Relaxed point defects in In3YO6 (Ia-3)

Each is one defect in a periodic cell, named by the atoms that it adds and removes. Nearby atoms may have rearranged, and its site needn't be the most stable one. Unless it was free, the lattice is the bulk crystal's, which may come from another functional.

One interstitial In atom (In25O48Y8, charge +1), relaxed in r2SCAN:
81
Lattice="0 0 -10.2837 0 10.2837 0 10.2837 0 0" pbc="T T T"
In 7.393 0.243 -10.274
In 2.648 4.853 -10.249
In 0.011 7.39 -10.041
In 5.172 2.646 -9.93
O 8.764 9.046 -9.368
O 6.743 3.907 -9.162
O 1.623 6.381 -9.174
O 3.689 1.277 -9.129
O 6.235 6.666 -9.109
O 4.131 8.756 -9.084
O 9.37 1.52 -9.047
O 1.157 3.686 -9.006
O 9.084 6.152 -8.756
O 1.238 9.368 -8.762
O 6.385 1.108 -8.662
O 3.981 4.084 -8.702
Y 7.722 7.693 -7.779
Y 2.618 2.616 -7.668
Y 7.779 2.563 -7.693
In 5.499 5.143 -7.683
Y 2.592 7.778 -7.72
In 4.854 0.035 -7.637
In 0.355 5.169 -7.638
In 10.042 10.275 -7.39
O 9.109 4.049 -6.665
O 3.941 6.269 -6.724
O 6.378 9.162 -6.743
O 1.279 1.156 -6.597
O 1.121 6.742 -6.378
O 9.176 8.663 -6.382
O 4.086 1.582 -6.305
O 6.269 3.559 -6.344
O 6.725 6.344 -6.269
O 8.757 1.201 -6.152
O 1.584 3.979 -6.2
O 3.619 9.109 -6.235
In 5.141 7.683 -5.499
In 0.036 2.648 -5.431
In 7.638 9.931 -5.171
In 2.647 0.354 -5.114
In 7.684 4.785 -5.143
In 2.602 5.499 -5.141
In 10.249 7.637 -4.853
In 5.144 2.601 -4.786
O 8.701 6.305 -4.084
O 1.529 9.084 -4.131
O 6.667 1.176 -4.049
O 3.56 3.94 -4.016
O 6.2 8.702 -3.98
O 1.109 1.622 -3.901
O 9.165 3.544 -3.906
O 4.017 6.724 -3.94
O 9.007 9.129 -3.687
O 6.345 4.015 -3.56
O 1.176 6.235 -3.619
O 3.908 1.122 -3.541
In 0.244 0.01 -2.893
Y 7.695 2.506 -2.565
In 4.786 5.14 -2.601
In 9.932 5.115 -2.646
Y 2.507 7.721 -2.591
Y 7.668 7.668 -2.617
In 5.432 10.25 -2.647
Y 2.564 2.592 -2.506
O 6.305 6.2 -1.583
O 3.902 9.176 -1.623
O 9.048 0.915 -1.52
O 1.201 4.132 -1.528
O 9.129 6.598 -1.278
O 6.156 1.529 -1.2
O 4.051 3.617 -1.175
O 0.918 8.762 -1.236
O 6.597 9.007 -1.155
O 8.663 3.902 -1.11
O 3.543 6.377 -1.122
O 1.522 1.237 -0.916
In 5.114 7.638 -0.353
In 10.275 2.894 -0.243
In 7.637 5.431 -0.036
In 2.894 10.04 -0.01
In 0.002 10.282 0

One interstitial In atom (In25O48Y8, charge +2, atomic moments summing to 0.7 μB), relaxed in r2SCAN:
81
Lattice="0 0 -10.2837 0 10.2837 0 10.2837 0 0" pbc="T T T"
In 7.389 0.244 -10.271
In 2.648 4.849 -10.25
In 0.013 7.388 -10.039
In 5.171 2.646 -9.932
O 8.765 9.059 -9.362
O 6.743 3.909 -9.166
O 1.621 6.379 -9.176
O 3.684 1.275 -9.134
O 9.363 1.52 -9.059
O 6.235 6.669 -9.109
O 4.124 8.755 -9.086
O 1.151 3.682 -9.008
O 9.087 6.159 -8.755
O 1.226 9.361 -8.762
O 6.382 1.108 -8.663
O 3.98 4.084 -8.702
Y 7.718 7.69 -7.772
Y 2.619 2.618 -7.667
Y 7.772 2.567 -7.69
In 5.498 5.145 -7.685
Y 2.595 7.772 -7.716
In 4.85 0.034 -7.638
In 0.353 5.168 -7.637
In 10.04 10.272 -7.388
O 9.109 4.049 -6.668
O 3.942 6.267 -6.721
O 6.376 9.166 -6.743
O 1.276 1.151 -6.601
O 1.118 6.742 -6.375
O 9.177 8.664 -6.38
O 4.085 1.582 -6.306
O 6.268 3.563 -6.343
O 6.722 6.343 -6.267
O 8.756 1.199 -6.159
O 1.584 3.979 -6.201
O 3.616 9.109 -6.235
In 5.141 7.685 -5.497
In 0.036 2.648 -5.435
In 7.637 9.932 -5.17
In 2.648 0.352 -5.115
In 7.685 4.788 -5.144
In 2.601 5.497 -5.14
In 5.145 2.599 -4.788
In 10.25 7.637 -4.849
O 8.702 6.306 -4.084
O 1.53 9.086 -4.124
O 6.67 1.176 -4.049
O 3.563 3.941 -4.017
O 6.201 8.702 -3.979
O 1.108 1.62 -3.903
O 9.168 3.543 -3.909
O 4.019 6.721 -3.941
O 9.01 9.135 -3.682
O 6.344 4.016 -3.563
O 1.177 6.235 -3.616
O 3.91 1.119 -3.542
In 0.247 0.012 -2.894
Y 7.692 2.512 -2.568
In 4.788 5.139 -2.6
In 9.933 5.116 -2.647
Y 2.514 7.717 -2.595
Y 7.667 7.667 -2.618
In 5.436 10.25 -2.647
Y 2.568 2.594 -2.512
O 6.306 6.2 -1.583
O 3.904 9.177 -1.621
O 9.06 0.922 -1.518
O 1.199 4.124 -1.529
O 9.134 6.602 -1.276
O 6.162 1.529 -1.198
O 4.05 3.615 -1.175
O 0.925 8.763 -1.223
O 6.601 9.009 -1.151
O 8.664 3.905 -1.109
O 3.543 6.375 -1.118
O 1.521 1.224 -0.923
In 5.115 7.637 -0.352
In 10.272 2.896 -0.245
In 7.638 5.435 -0.035
In 2.896 10.038 -0.012
In 0.003 10.282 0

O in place of one Y atom (In24O49Y7, charge +1, atomic moments summing to 1.7 μB), loosely relaxed in r2SCAN:
80
Lattice="0 0 -10.2837 0 10.2837 0 10.2837 0 0" pbc="T T T"
In 7.707 5.462 -10.264
In 2.701 4.794 -10.219
In 5.188 2.631 -9.944
In 10.273 7.647 -9.927
O 3.675 1.107 -9.315
O 8.682 9.04 -9.229
O 9.125 1.531 -9.146
O 6.779 3.935 -9.15
O 1.54 6.212 -9.119
O 6.199 6.695 -9.074
O 4.051 8.84 -9.076
O 1.112 3.274 -8.837
O 4.015 4.018 -8.808
O 6.317 1.096 -8.693
O 9.096 6.225 -8.683
O 1.182 9.196 -8.693
O 1.866 2.432 -7.999
In 9.846 10.221 -7.81
Y 7.711 2.56 -7.672
In 5.432 5.09 -7.694
Y 2.604 7.709 -7.712
Y 7.667 7.687 -7.701
In 4.803 0.064 -7.602
In 0.326 5.222 -7.548
O 1.115 1.591 -7.261
O 9.022 4.077 -6.669
O 3.943 6.237 -6.703
O 6.35 9.203 -6.68
O 9.181 8.715 -6.36
O 6.232 3.563 -6.334
O 1.132 6.821 -6.303
O 8.914 1.173 -6.248
O 4.029 1.458 -6.237
O 1.454 4.069 -6.163
O 6.676 6.331 -6.222
O 3.563 9.031 -6.202
In 5.153 7.702 -5.453
In 0.023 2.711 -5.447
In 7.687 4.828 -5.114
In 2.597 5.468 -5.141
In 7.736 9.962 -5.147
In 2.74 0.305 -5.02
In 5.106 2.582 -4.833
In 10.278 7.714 -4.791
O 6.716 1.204 -4.084
O 1.166 1.525 -4.109
O 3.582 3.943 -4.034
O 8.734 6.334 -4.036
O 1.585 9.091 -4.013
O 9.228 3.582 -3.866
O 4.055 6.689 -3.929
O 6.238 8.729 -3.93
O 6.34 4.049 -3.597
O 9.093 9.164 -3.601
O 1.201 6.189 -3.531
O 3.965 1.131 -3.445
Y 2.558 2.612 -2.571
Y 7.683 2.566 -2.586
In 4.826 5.143 -2.57
Y 2.57 7.668 -2.557
Y 7.706 7.694 -2.571
In 0.333 10.262 -2.618
In 9.965 5.132 -2.507
In 5.485 10.277 -2.548
O 9.067 1.046 -1.626
O 3.931 9.163 -1.563
O 6.348 6.222 -1.548
O 4.078 3.57 -1.256
O 1.189 4.014 -1.321
O 6.252 1.56 -1.175
O 9.173 6.674 -1.172
O 1.064 8.672 -1.176
O 1.531 1.165 -1.145
O 8.718 3.915 -1.078
O 6.687 9.072 -1.101
O 3.592 6.359 -1.046
In 10.215 2.47 -0.4
In 5.144 7.727 -0.317
In 2.511 9.895 -0.06
In 7.656 0.315 -0.009

O in place of one Y atom (In24O49Y7, charge -1), loosely relaxed in r2SCAN:
80
Lattice="0 0 -10.2837 0 10.2837 0 10.2837 0 0" pbc="T T T"
In 2.558 9.98 -10.273
In 2.567 4.751 -10.244
In 0.002 7.708 -9.97
In 5.075 2.588 -9.901
O 3.715 1.089 -9.254
O 1.029 3.687 -9.176
O 6.788 3.935 -9.189
O 1.581 6.398 -9.215
O 8.71 9.073 -9.209
O 9.182 1.541 -9.103
O 6.264 6.708 -9.111
O 4.013 8.601 -9.111
O 4.09 4.215 -8.922
O 1.185 9.178 -8.751
O 6.38 1.089 -8.676
O 9.093 6.232 -8.737
In 4.788 10.227 -7.868
In 0.36 5.08 -7.818
In 9.931 10.269 -7.751
Y 7.734 2.581 -7.735
In 5.466 5.144 -7.726
Y 2.533 7.722 -7.713
Y 7.714 7.69 -7.731
O 2.94 3.107 -6.878
O 9.206 4.002 -6.681
O 3.957 6.304 -6.683
O 6.309 9.168 -6.742
O 1.016 0.931 -6.564
O 1.104 6.532 -6.352
O 8.601 1.163 -6.256
O 6.243 3.556 -6.336
O 9.184 8.662 -6.349
O 3.611 9.247 -6.312
O 3.598 2.016 -6.178
O 6.717 6.307 -6.249
O 1.794 3.715 -6.121
In 10.252 2.424 -5.505
In 5.145 7.746 -5.498
In 2.445 0.339 -5.174
In 7.745 4.78 -5.158
In 7.684 9.933 -5.151
In 2.642 5.502 -5.123
In 5.143 2.651 -4.754
In 10.281 7.666 -4.836
O 8.73 6.316 -4.054
O 1.551 9.017 -4.088
O 6.67 1.209 -4.047
O 9.191 3.533 -3.98
O 3.607 4.008 -3.989
O 6.241 8.735 -3.964
O 1.048 1.527 -3.877
O 4.068 6.758 -3.946
O 3.938 1.073 -3.675
O 6.364 4.072 -3.573
O 1.201 6.216 -3.607
O 9.071 9.181 -3.594
In 5.45 0.015 -2.566
Y 2.567 2.552 -2.579
Y 7.709 2.559 -2.556
In 9.96 5.107 -2.59
Y 2.558 7.7 -2.559
Y 7.712 7.708 -2.579
In 0.307 10.264 -2.562
In 4.806 5.134 -2.533
O 9.072 1.082 -1.557
O 1.215 4.031 -1.624
O 6.35 6.23 -1.571
O 3.93 9.185 -1.58
O 4.065 3.511 -1.266
O 6.232 1.556 -1.176
O 9.199 6.701 -1.222
O 1.081 8.733 -1.217
O 1.551 1.195 -1.096
O 8.735 3.947 -1.133
O 3.568 6.304 -1.126
O 6.688 9.073 -1.107
In 5.127 7.668 -0.356
In 0.025 2.564 -0.313
In 7.693 0.337 -0.003
In 7.729 5.463 -0.011

O in place of one Y atom (In24O49Y7, charge -3), loosely relaxed in r2SCAN:
80
Lattice="0 0 -10.2837 0 10.2837 0 10.2837 0 0" pbc="T T T"
In 7.715 5.436 -10.253
In 2.545 4.755 -10.211
In 10.282 7.692 -9.97
In 5.038 2.571 -9.909
O 3.687 1.061 -9.311
O 1.006 3.681 -9.177
O 6.726 3.905 -9.163
O 1.555 6.387 -9.204
O 8.719 9.063 -9.232
O 9.1 1.574 -9.062
O 6.257 6.708 -9.109
O 3.98 8.579 -9.142
O 6.378 0.992 -8.859
O 4.025 4.166 -8.857
O 1.156 9.203 -8.77
O 9.106 6.206 -8.732
In 4.8 10.174 -7.925
In 9.922 0.05 -7.743
In 0.353 5.021 -7.715
In 5.41 5.16 -7.72
Y 2.485 7.737 -7.704
Y 7.747 7.681 -7.726
Y 7.462 2.467 -7.605
O 8.972 3.998 -6.763
O 6.332 9.109 -6.781
O 3.9 6.3 -6.698
O 1.053 1.012 -6.619
O 5.193 1.28 -6.423
O 1.027 6.753 -6.361
O 3.805 1.971 -6.304
O 6.185 3.744 -6.262
O 9.147 8.749 -6.346
O 3.558 9.169 -6.301
O 8.619 1.196 -6.215
O 6.685 6.391 -6.239
O 1.406 4.037 -6.121
In 0.006 2.572 -5.57
In 5.098 7.756 -5.52
In 2.519 0.451 -5.255
In 7.719 4.837 -5.181
In 2.534 5.459 -5.175
In 7.621 9.962 -5.173
In 10.268 7.766 -4.828
In 5.138 2.67 -4.73
O 8.706 6.368 -4.071
O 1.562 9.132 -4.081
O 6.716 1.212 -3.98
O 9.163 3.6 -3.98
O 3.559 4.008 -3.992
O 4.03 6.738 -3.968
O 6.196 8.743 -3.964
O 1.041 1.6 -3.924
O 3.923 1.118 -3.619
O 1.166 6.292 -3.593
O 9.049 9.205 -3.586
O 6.348 4.104 -3.533
In 0.316 0.032 -2.609
In 5.443 0.046 -2.566
Y 2.527 2.587 -2.58
Y 7.712 2.599 -2.565
In 9.944 5.142 -2.606
In 4.762 5.152 -2.551
Y 2.555 7.735 -2.602
Y 7.683 7.714 -2.589
O 9.079 1.112 -1.562
O 1.184 4.069 -1.618
O 6.325 6.232 -1.562
O 3.93 9.187 -1.589
O 6.202 1.61 -1.226
O 4.025 3.558 -1.247
O 9.16 6.707 -1.22
O 1.061 8.733 -1.239
O 1.514 1.207 -1.118
O 8.718 3.962 -1.112
O 3.531 6.328 -1.128
O 6.677 9.088 -1.125
In 5.116 7.669 -0.366
In 10.266 2.579 -0.27
In 7.72 0.34 -0.043
In 2.524 9.974 -0.015

O in place of one Y atom (In24O49Y7, charge -5), loosely relaxed in r2SCAN:
80
Lattice="0 0 -10.2837 0 10.2837 0 10.2837 0 0" pbc="T T T"
In 7.675 5.454 -10.277
In 2.522 4.735 -10.217
In 10.256 7.668 -9.997
In 5.058 2.58 -9.867
O 3.677 1.098 -9.336
O 9.211 1.451 -9.154
O 0.944 3.68 -9.185
O 1.555 6.392 -9.219
O 6.266 6.711 -9.167
O 3.988 8.701 -9.157
O 8.672 9.026 -9.23
O 6.709 3.946 -9.129
O 3.989 4.148 -8.874
O 1.122 9.216 -8.839
O 6.385 1.07 -8.726
O 9.104 6.216 -8.744
In 4.733 0.073 -7.754
Y 7.806 2.555 -7.784
In 0.417 5.065 -7.706
Y 7.681 7.641 -7.743
Y 2.478 7.817 -7.725
In 9.949 10.255 -7.723
In 5.346 5.052 -7.62
O 4.05 6.613 -7.031
O 9.105 4.048 -6.763
O 6.317 9.163 -6.778
O 1.108 0.953 -6.613
O 9.161 8.639 -6.362
O 8.717 1.113 -6.293
O 4.143 1.415 -6.286
O 6.74 6.259 -6.276
O 1.131 6.715 -6.347
O 3.523 9.101 -6.24
O 6.668 3.169 -6.15
O 1.428 4.001 -6.146
O 4.47 4.412 -5.872
In 0.077 2.534 -5.555
In 5.111 7.714 -5.576
In 2.725 5.346 -5.286
In 2.579 0.417 -5.223
In 7.706 4.705 -5.172
In 7.663 9.933 -5.204
In 5.036 2.676 -4.925
In 0.003 7.671 -4.827
O 8.665 6.272 -4.073
O 1.546 9.109 -4.073
O 6.72 1.092 -3.99
O 9.172 3.506 -3.964
O 4.019 6.738 -4.025
O 6.212 8.668 -4.009
O 1.067 1.555 -3.902
O 3.238 4.077 -3.676
O 3.944 1.137 -3.567
O 1.102 6.282 -3.566
O 9.048 9.126 -3.613
O 6.265 4.017 -3.525
Y 2.539 7.673 -2.652
In 5.457 0.002 -2.599
Y 7.645 2.539 -2.61
In 4.708 5.106 -2.57
In 9.933 5.079 -2.625
Y 7.65 7.651 -2.631
In 0.294 10.257 -2.62
Y 2.553 2.495 -2.486
O 9.03 1.055 -1.607
O 1.122 3.991 -1.581
O 6.272 6.214 -1.601
O 3.92 9.156 -1.64
O 1.059 8.674 -1.26
O 6.217 1.548 -1.171
O 4.04 3.518 -1.186
O 9.128 6.667 -1.238
O 1.454 1.128 -1.076
O 8.639 3.918 -1.118
O 3.503 6.315 -1.125
O 6.668 9.046 -1.15
In 10.253 2.557 -0.336
In 5.075 7.66 -0.349
In 7.666 0.294 -0.023
In 2.56 9.947 -0.034

O in place of one Y atom (In24O49Y7, charge -2, atomic moments summing to 0.9 μB), loosely relaxed in r2SCAN:
80
Lattice="0 0 -10.2837 0 10.2837 0 10.2837 0 0" pbc="T T T"
In 7.729 5.462 -10.263
In 2.55 4.743 -10.204
In 5.052 2.574 -9.913
In 10.279 7.69 -9.949
O 3.723 1.039 -9.327
O 1.002 3.695 -9.176
O 6.737 3.929 -9.192
O 1.576 6.392 -9.203
O 3.98 8.554 -9.165
O 8.708 9.069 -9.21
O 9.165 1.562 -9.077
O 6.259 6.711 -9.104
O 6.406 1.045 -8.78
O 4.029 4.136 -8.835
O 1.165 9.209 -8.753
O 9.113 6.222 -8.723
In 4.838 10.111 -7.992
In 9.928 0.029 -7.731
Y 7.645 2.559 -7.7
In 0.383 5.048 -7.706
In 5.426 5.157 -7.72
Y 2.497 7.733 -7.704
Y 7.739 7.676 -7.713
O 6.305 9.139 -6.769
O 9.017 4.045 -6.746
O 3.915 6.296 -6.692
O 1.053 0.995 -6.58
O 4.858 1.426 -6.533
O 3.671 2.091 -6.405
O 1.047 6.767 -6.354
O 6.214 3.667 -6.289
O 9.138 8.743 -6.33
O 3.56 9.2 -6.306
O 8.622 1.214 -6.231
O 6.679 6.364 -6.233
O 1.421 4.043 -6.11
In 0.027 2.575 -5.54
In 5.1 7.752 -5.504
In 2.424 0.326 -5.189
In 7.728 4.827 -5.17
In 2.544 5.478 -5.16
In 7.652 9.971 -5.17
In 10.25 7.732 -4.815
In 5.178 2.711 -4.698
O 8.698 6.361 -4.058
O 6.68 1.227 -4.017
O 9.16 3.585 -3.976
O 3.588 4.007 -4.005
O 4.024 6.748 -3.953
O 6.211 8.76 -3.975
O 1.528 9.072 -4.037
O 1.028 1.563 -3.897
O 3.912 1.126 -3.758
O 1.16 6.266 -3.591
O 9.043 9.21 -3.577
O 6.362 4.111 -3.525
In 0.296 0.008 -2.57
In 5.426 0.045 -2.588
Y 2.529 2.581 -2.595
Y 7.721 2.583 -2.554
In 9.939 5.131 -2.596
Y 2.536 7.695 -2.562
Y 7.686 7.723 -2.583
In 4.766 5.152 -2.536
O 1.196 4.052 -1.635
O 6.329 6.239 -1.566
O 3.912 9.201 -1.624
O 9.066 1.1 -1.544
O 6.198 1.586 -1.226
O 4.025 3.536 -1.25
O 9.168 6.714 -1.219
O 1.06 8.733 -1.208
O 1.526 1.208 -1.117
O 8.723 3.958 -1.112
O 3.546 6.305 -1.114
O 6.666 9.088 -1.116
In 5.126 7.66 -0.382
In 0.006 2.581 -0.292
In 7.705 0.333 -0.023
In 2.516 9.973 -0.018

O in place of one Y atom (In24O49Y7, charge -4, atomic moments summing to 0.9 μB), loosely relaxed in r2SCAN:
80
Lattice="0 0 -10.2837 0 10.2837 0 10.2837 0 0" pbc="T T T"
In 2.514 4.739 -10.227
In 10.262 7.677 -9.994
In 5.05 2.571 -9.88
O 3.684 1.084 -9.328
O 0.933 3.696 -9.196
O 6.725 3.946 -9.161
O 1.555 6.396 -9.228
O 8.681 9.046 -9.231
O 9.196 1.472 -9.144
O 6.24 6.705 -9.139
O 4.003 8.665 -9.116
O 3.995 4.156 -8.896
O 9.088 6.223 -8.753
O 1.122 9.217 -8.829
O 6.377 1.078 -8.716
Y 7.796 2.557 -7.79
In 4.726 0.078 -7.735
In 0.4 5.076 -7.716
In 5.376 5.141 -7.747
Y 7.697 7.674 -7.742
Y 2.461 7.808 -7.723
In 9.944 10.274 -7.718
O 3.903 6.466 -6.861
O 6.301 9.16 -6.762
O 9.089 4.049 -6.745
O 1.092 0.961 -6.603
O 1.063 6.734 -6.378
O 9.145 8.682 -6.356
O 8.679 1.16 -6.267
O 6.72 6.3 -6.285
O 4.132 1.407 -6.245
O 6.55 3.272 -6.211
O 1.459 4.017 -6.167
O 3.527 9.076 -6.239
O 4.717 4.377 -5.928
In 0.082 2.555 -5.555
In 5.102 7.709 -5.558
In 2.715 5.358 -5.274
In 2.558 0.395 -5.218
In 7.692 4.74 -5.172
In 7.652 9.943 -5.193
In 5.037 2.585 -4.826
In 10.275 7.684 -4.836
O 8.675 6.296 -4.076
O 1.535 9.091 -4.074
O 6.675 1.125 -4.004
O 9.165 3.526 -3.978
O 4.036 6.675 -4.01
O 6.198 8.679 -3.988
O 1.055 1.557 -3.905
O 3.387 3.955 -3.823
O 1.145 6.245 -3.611
O 9.039 9.147 -3.606
O 3.904 1.07 -3.522
O 6.296 4.015 -3.537
Y 7.67 2.537 -2.6
In 4.733 5.083 -2.564
In 9.939 5.091 -2.637
Y 2.541 7.668 -2.649
Y 7.656 7.665 -2.619
In 0.299 10.257 -2.615
In 5.448 10.271 -2.57
Y 2.535 2.501 -2.501
O 9.039 1.053 -1.593
O 1.148 4.014 -1.608
O 6.289 6.209 -1.584
O 3.921 9.13 -1.609
O 1.067 8.676 -1.258
O 6.218 1.546 -1.177
O 4.034 3.514 -1.213
O 9.147 6.677 -1.245
O 1.463 1.133 -1.081
O 8.667 3.923 -1.132
O 3.514 6.297 -1.141
O 6.67 9.045 -1.129
In 5.07 7.658 -0.351
In 10.261 2.56 -0.336
In 7.661 0.306 -0.016
In 7.7 5.454 -0.009
In 2.562 9.943 -0.023

O in place of one In atom (In23O49Y8, charge +1, atomic moments summing to 1.7 μB), loosely relaxed in r2SCAN:
80
Lattice="0 0 -10.2837 0 10.2837 0 10.2837 0 0" pbc="T T T"
In 2.541 4.834 -10.271
In 5.081 2.629 -10.007
In 0.037 7.694 -9.971
O 3.558 1.311 -9.399
O 6.666 3.858 -9.201
O 1.556 6.355 -9.155
O 3.922 8.601 -9.223
O 8.717 9.043 -9.21
O 9.079 1.532 -9.119
O 1.061 3.562 -9.073
O 6.234 6.659 -9.094
O 3.91 4.057 -8.737
O 9.076 6.197 -8.74
O 1.163 9.218 -8.731
O 6.356 0.844 -8.485
Y 2.59 2.467 -7.756
Y 7.764 7.629 -7.758
O 5.558 0.019 -7.697
In 9.917 -0.001 -7.715
Y 7.764 2.655 -7.676
In 0.369 5.142 -7.716
In 5.413 5.143 -7.717
Y 2.59 7.817 -7.671
O 6.359 9.444 -6.957
O 1.161 1.066 -6.701
O 9.077 4.088 -6.692
O 3.91 6.226 -6.693
O 1.062 6.721 -6.357
O 6.234 3.628 -6.34
O 1.555 3.93 -6.275
O 9.078 8.749 -6.314
O 8.712 1.239 -6.224
O 3.916 1.688 -6.205
O 6.665 6.428 -6.232
O 3.557 8.97 -6.03
In 0.034 2.589 -5.462
In 5.08 7.654 -5.423
In 2.54 5.449 -5.159
In 2.603 0.344 -5.13
In 7.695 4.833 -5.137
In 7.826 10.034 -5.032
In 5.131 2.603 -4.785
In 10.282 7.713 -4.823
O 8.727 6.334 -4.076
O 6.308 8.76 -4.097
O 1.539 9.092 -4.06
O 6.711 1.22 -3.99
O 3.561 3.955 -4.041
O 1.106 1.56 -3.944
O 9.183 3.581 -3.936
O 4.046 6.668 -3.908
O 6.333 4.061 -3.584
O 1.191 6.228 -3.602
O 3.965 1.115 -3.52
O 9.113 9.175 -3.536
In 0.372 0.001 -2.574
In 5.484 0.001 -2.575
Y 2.558 2.578 -2.564
In 4.784 5.14 -2.573
In 9.964 5.141 -2.574
Y 2.558 7.707 -2.585
Y 7.708 7.671 -2.612
Y 7.707 2.611 -2.538
O 9.111 1.107 -1.612
O 6.335 6.221 -1.568
O 3.966 9.169 -1.626
O 1.191 4.055 -1.544
O 4.044 3.614 -1.237
O 9.184 6.703 -1.213
O 1.108 8.725 -1.204
O 6.712 9.063 -1.16
O 1.537 1.194 -1.086
O 6.308 1.523 -1.051
O 8.726 3.948 -1.074
O 3.562 6.331 -1.104
In 5.133 7.682 -0.365
In 10.28 2.571 -0.324
In 7.825 0.248 -0.115
In 7.695 5.45 -0.013
In 2.601 9.94 -0.018

O in place of one In atom (In23O49Y8, charge -1), loosely relaxed in r2SCAN:
80
Lattice="0 0 -10.2837 0 10.2837 0 10.2837 0 0" pbc="T T T"
In 2.555 4.826 -10.261
In 5.077 2.577 -9.975
In 0.048 7.693 -9.963
O 3.542 1.313 -9.406
O 3.845 8.496 -9.275
O 6.676 3.848 -9.197
O 1.547 6.34 -9.155
O 8.739 9.043 -9.218
O 9.12 1.555 -9.095
O 1.074 3.565 -9.079
O 6.238 6.641 -9.098
O 3.924 4.061 -8.727
O 9.074 6.198 -8.739
O 1.156 9.224 -8.731
O 6.501 0.835 -8.518
Y 2.625 2.439 -7.755
Y 7.73 7.672 -7.772
O 5.646 10.158 -7.835
In 9.927 0.004 -7.713
Y 7.731 2.613 -7.653
In 0.37 5.139 -7.716
In 5.421 5.145 -7.712
Y 2.609 7.843 -7.677
O 6.447 9.391 -6.862
O 1.161 1.07 -6.701
O 9.074 4.083 -6.69
O 3.922 6.231 -6.706
O 1.06 6.718 -6.351
O 6.24 3.644 -6.331
O 1.556 3.946 -6.278
O 9.111 8.74 -6.328
O 8.74 1.244 -6.204
O 3.875 1.771 -6.165
O 6.678 6.43 -6.231
O 3.51 8.963 -6.018
In 0.052 2.598 -5.47
In 5.082 7.728 -5.47
In 2.557 5.468 -5.172
In 2.629 0.357 -5.145
In 7.7 4.845 -5.141
In 7.763 10.027 -5.091
In 5.104 2.619 -4.786
In 0.001 7.733 -4.824
O 8.724 6.348 -4.063
O 6.703 1.234 -4.012
O 3.535 3.979 -4
O 6.283 8.755 -4.044
O 1.507 9.124 -4.044
O 1.101 1.583 -3.934
O 9.183 3.593 -3.937
O 4.061 6.688 -3.939
O 6.333 4.068 -3.581
O 1.189 6.239 -3.604
O 9.073 9.195 -3.554
O 3.967 1.121 -3.493
In 0.346 0.004 -2.571
In 5.491 0.004 -2.57
In 4.773 5.148 -2.578
In 9.968 5.147 -2.573
Y 2.569 7.733 -2.615
Y 7.701 7.691 -2.593
Y 2.565 2.561 -2.538
Y 7.705 2.601 -2.549
O 3.967 9.172 -1.654
O 9.076 1.097 -1.584
O 6.331 6.22 -1.564
O 1.186 4.051 -1.543
O 4.056 3.608 -1.216
O 3.533 6.311 -1.153
O 9.181 6.698 -1.209
O 1.103 8.708 -1.213
O 1.514 1.17 -1.099
O 6.283 1.537 -1.099
O 8.725 3.943 -1.079
O 6.702 9.057 -1.126
In 5.101 7.671 -0.357
In 0.004 2.558 -0.318
In 7.765 0.265 -0.047
In 7.698 5.443 -0.003
In 2.629 9.934 -0.004

O in place of one In atom (In23O49Y8, charge -3), loosely relaxed in r2SCAN:
80
Lattice="0 0 -10.2837 0 10.2837 0 10.2837 0 0" pbc="T T T"
In 7.689 0.346 -10.252
In 2.643 4.837 -10.234
In 7.779 5.475 -10.242
O 3.4 1.941 -10.022
In 5.367 2.705 -9.971
In 0.009 7.64 -9.892
O 3.827 8.381 -9.258
O 8.727 9.084 -9.212
O 1.111 3.579 -9.061
O 6.85 4.001 -9.085
O 1.572 6.298 -9.128
O 6.284 6.7 -9.091
O 3.202 0.819 -9.049
O 9.233 1.546 -9.023
O 6.39 1.216 -8.849
O 4.05 4.134 -8.688
O 9.096 6.239 -8.664
O 1.126 9.078 -8.687
Y 2.7 2.528 -7.761
In 0.358 5.106 -7.691
In 5.547 5.181 -7.656
Y 7.664 7.806 -7.715
In 9.995 10.273 -7.69
Y 7.661 2.447 -7.615
Y 2.634 7.777 -7.61
O 1.214 1.09 -6.687
O 9.118 3.995 -6.679
O 3.99 6.22 -6.662
O 6.426 9.146 -6.58
O 6.268 3.597 -6.289
O 1.613 3.916 -6.262
O 1.108 6.633 -6.303
O 9.256 8.697 -6.349
O 8.786 1.171 -6.157
O 3.901 1.771 -6.16
O 6.768 6.343 -6.211
O 3.421 8.902 -5.913
In 0.105 2.557 -5.457
In 5.166 7.793 -5.484
In 2.637 0.379 -5.135
In 7.777 4.805 -5.15
In 2.625 5.405 -5.139
In 7.709 9.919 -5.13
In 5.126 2.594 -4.756
In 0.027 7.69 -4.815
O 6.73 1.2 -4.052
O 8.772 6.322 -4.01
O 4.118 6.659 -3.965
O 1.475 9.127 -4.018
O 1.178 1.601 -3.862
O 9.268 3.582 -3.933
O 3.557 3.913 -3.916
O 6.248 8.681 -3.849
O 6.398 4.065 -3.579
O 1.24 6.196 -3.577
O 9.054 9.173 -3.572
O 3.993 1.075 -3.489
Y 2.622 7.724 -2.689
Y 7.768 2.563 -2.605
In 4.838 5.165 -2.598
In 0.304 10.267 -2.587
In 10.036 5.097 -2.538
Y 7.745 7.686 -2.534
In 5.524 10.269 -2.548
Y 2.715 2.434 -2.296
O 3.953 9.166 -1.627
O 9.057 1.073 -1.542
O 1.262 3.975 -1.504
O 6.375 6.212 -1.534
O 6.277 1.597 -1.283
O 1.05 8.556 -1.25
O 4.213 3.721 -1.189
O 3.543 6.346 -1.175
O 9.221 6.639 -1.171
O 1.443 1.005 -1.089
O 8.764 3.909 -1.075
O 6.714 9.066 -1.069
In 0.034 2.515 -0.275
In 5.136 7.662 -0.345
In 2.488 9.663 -0.053
